Relaxed structures: Fm-3m SrTe(100) on P42/mnm TiO2(100)

3 cells of SrTe(100) on 5 of TiO2(100), with [011] along [010]; the film is strained by +4.4% and −2.9% in the plane and +0.0% along its normal. The learned potential PET-MAD placed the film on the substrate, for up to three pairs of terminations. DFT then relaxed up to 6 Å on each side of the interface, with the rest of the substrate held and the rest of the film rigid, and the same atoms of each slab alone.

The interface (80 O, 18 Sr, 18 Te and 40 Ti atoms), relaxed in r2SCAN+rVV10:
156
Lattice="0 4.5875 0 -14.787 0 0 0 0 50.4" pbc="T T F"
O -11.831 1.715 6.708
O -8.874 1.715 6.708
O -5.917 1.715 6.708
O -2.959 1.715 6.708
O -0.002 1.715 6.708
Ti -13.312 2.211 7.683
Ti -10.354 2.211 7.683
Ti -7.397 2.211 7.683
Ti -4.44 2.211 7.683
Ti -1.482 2.211 7.683
O -14.784 3.413 8.465
O -11.827 3.413 8.465
O -8.87 3.413 8.465
O -5.912 3.413 8.465
O -2.955 3.413 8.465
O -13.307 1.005 9.051
O -10.35 1.005 9.051
O -7.393 1.005 9.051
O -4.435 1.005 9.051
O -1.478 1.005 9.051
Ti -11.839 4.555 9.925
Ti -8.882 4.555 9.925
Ti -5.924 4.555 9.925
Ti -2.967 4.555 9.925
Ti -0.01 4.555 9.925
O -13.309 3.74 10.819
O -10.352 3.74 10.819
O -7.394 3.74 10.819
O -4.437 3.74 10.819
O -1.479 3.74 10.819
O -11.829 1.45 11.333
O -8.872 1.45 11.333
O -5.914 1.45 11.333
O -2.957 1.45 11.333
O 0 1.45 11.333
Ti -13.308 2.294 12.238
Ti -10.351 2.294 12.238
Ti -7.394 2.294 12.238
Ti -4.436 2.294 12.238
Ti -1.479 2.294 12.238
O -11.83 3.192 13.136
O -8.872 3.192 13.136
O -5.915 3.192 13.136
O -2.957 3.192 13.136
O 0 3.192 13.136
O -13.308 0.898 13.634
O -10.351 0.898 13.634
O -7.394 0.898 13.634
O -4.436 0.898 13.634
O -1.479 0.898 13.634
Ti -11.83 0 14.532
Ti -8.872 0 14.532
Ti -5.915 0 14.532
Ti -2.957 0 14.532
Ti 0 0 14.532
O -13.308 3.689 15.43
O -10.351 3.689 15.43
O -7.394 3.689 15.43
O -4.436 3.689 15.43
O -1.479 3.689 15.43
O -11.83 1.396 15.927
O -8.872 1.396 15.927
O -5.915 1.396 15.927
O -2.957 1.396 15.927
O 0 1.396 15.927
Ti -13.308 2.294 16.826
Ti -10.351 2.294 16.826
Ti -7.394 2.294 16.826
Ti -4.436 2.294 16.826
Ti -1.479 2.294 16.826
O -11.83 3.192 17.723
O -8.872 3.192 17.723
O -5.915 3.192 17.723
O -2.957 3.192 17.723
O 0 3.192 17.723
O -13.308 0.898 18.221
O -10.351 0.898 18.221
O -7.394 0.898 18.221
O -4.436 0.898 18.221
O -1.479 0.898 18.221
Ti -11.83 0 19.119
Ti -8.872 0 19.119
Ti -5.915 0 19.119
Ti -2.957 0 19.119
Ti 0 0 19.119
O -13.303 3.706 20.002
O -10.358 3.724 20.006
O -7.393 3.706 20.002
O -4.429 3.724 20.007
O -1.485 3.706 20.002
O -11.825 1.432 20.557
O -8.888 1.41 20.552
O -5.899 1.411 20.551
O -2.963 1.432 20.557
O 0 1.384 20.576
Ti -7.394 2.23 21.331
Ti -13.273 2.281 21.413
Ti -1.513 2.279 21.41
Ti -10.39 2.314 21.524
Ti -4.399 2.313 21.524
O -8.873 3.317 22.239
O -5.914 3.317 22.24
O 0 3.313 22.18
O -11.836 3.321 22.338
O -2.95 3.321 22.337
O -13.277 1.118 22.927
O -10.369 1.108 22.941
O -7.393 1.116 22.882
O -4.418 1.107 22.94
O -1.509 1.117 22.926
Ti 0 4.563 23.461
Ti -8.838 4.524 23.595
Ti -5.949 4.523 23.599
Ti -11.867 4.561 23.878
Ti -2.919 4.558 23.873
O -7.395 3.839 24.504
O -13.432 3.852 24.556
O -10.289 3.905 24.636
O -4.497 3.906 24.638
O -1.355 3.852 24.555
Te -12.227 1.313 26.742
Te -2.548 1.313 26.748
Sr -14.784 3.549 26.728
Te -7.386 1.332 26.993
Sr -9.768 3.583 27.008
Sr -5.005 3.584 27.011
Te -14.781 3.591 30.137
Sr -12.324 1.299 30.178
Sr -2.452 1.299 30.179
Sr -7.388 1.312 30.267
Te -9.876 3.603 30.28
Te -4.901 3.603 30.283
Te -12.317 1.309 33.55
Te -7.388 1.309 33.55
Te -2.459 1.309 33.55
Sr -14.782 3.603 33.55
Sr -9.853 3.603 33.55
Sr -4.924 3.603 33.55
Sr -12.317 1.309 36.89
Sr -7.388 1.309 36.89
Sr -2.459 1.309 36.89
Te -14.782 3.603 36.89
Te -9.853 3.603 36.89
Te -4.924 3.603 36.89
Te -12.314 1.313 40.189
Te -7.385 1.313 40.189
Te -2.456 1.313 40.189
Sr -14.774 3.607 40.232
Sr -9.845 3.607 40.232
Sr -4.916 3.607 40.232
Sr -12.312 1.312 43.44
Sr -7.383 1.312 43.44
Sr -2.453 1.312 43.44
Te -14.778 3.607 43.564
Te -9.849 3.607 43.564
Te -4.92 3.607 43.564

The strained slab of Fm-3m SrTe(100) alone (18 Sr and 18 Te atoms), relaxed in r2SCAN+rVV10:
36
Lattice="0 4.5875 0 -14.787 0 0 0 0 30.24" pbc="T T F"
Te -12.315 1.38 6.777
Te -7.386 1.38 6.777
Te -2.457 1.38 6.777
Sr -14.778 3.672 6.9
Sr -9.849 3.672 6.9
Sr -4.92 3.672 6.9
Sr -12.317 1.378 10.108
Sr -7.388 1.378 10.108
Sr -2.459 1.378 10.108
Te -14.783 3.672 10.15
Te -9.854 3.672 10.15
Te -4.925 3.672 10.15
Te -12.319 1.376 13.45
Te -7.39 1.376 13.45
Te -2.461 1.376 13.45
Sr -14.784 3.67 13.45
Sr -9.855 3.67 13.45
Sr -4.926 3.67 13.45
Sr -12.319 1.376 16.789
Sr -7.39 1.376 16.789
Sr -2.461 1.376 16.789
Te -14.784 3.67 16.789
Te -9.855 3.67 16.789
Te -4.926 3.67 16.789
Te -12.316 1.38 20.088
Te -7.387 1.38 20.088
Te -2.458 1.38 20.088
Sr -14.776 3.675 20.131
Sr -9.847 3.675 20.131
Sr -4.918 3.675 20.131
Sr -12.313 1.379 23.339
Sr -7.385 1.379 23.339
Sr -2.455 1.379 23.339
Te -14.78 3.674 23.463
Te -9.851 3.674 23.463
Te -4.922 3.674 23.463
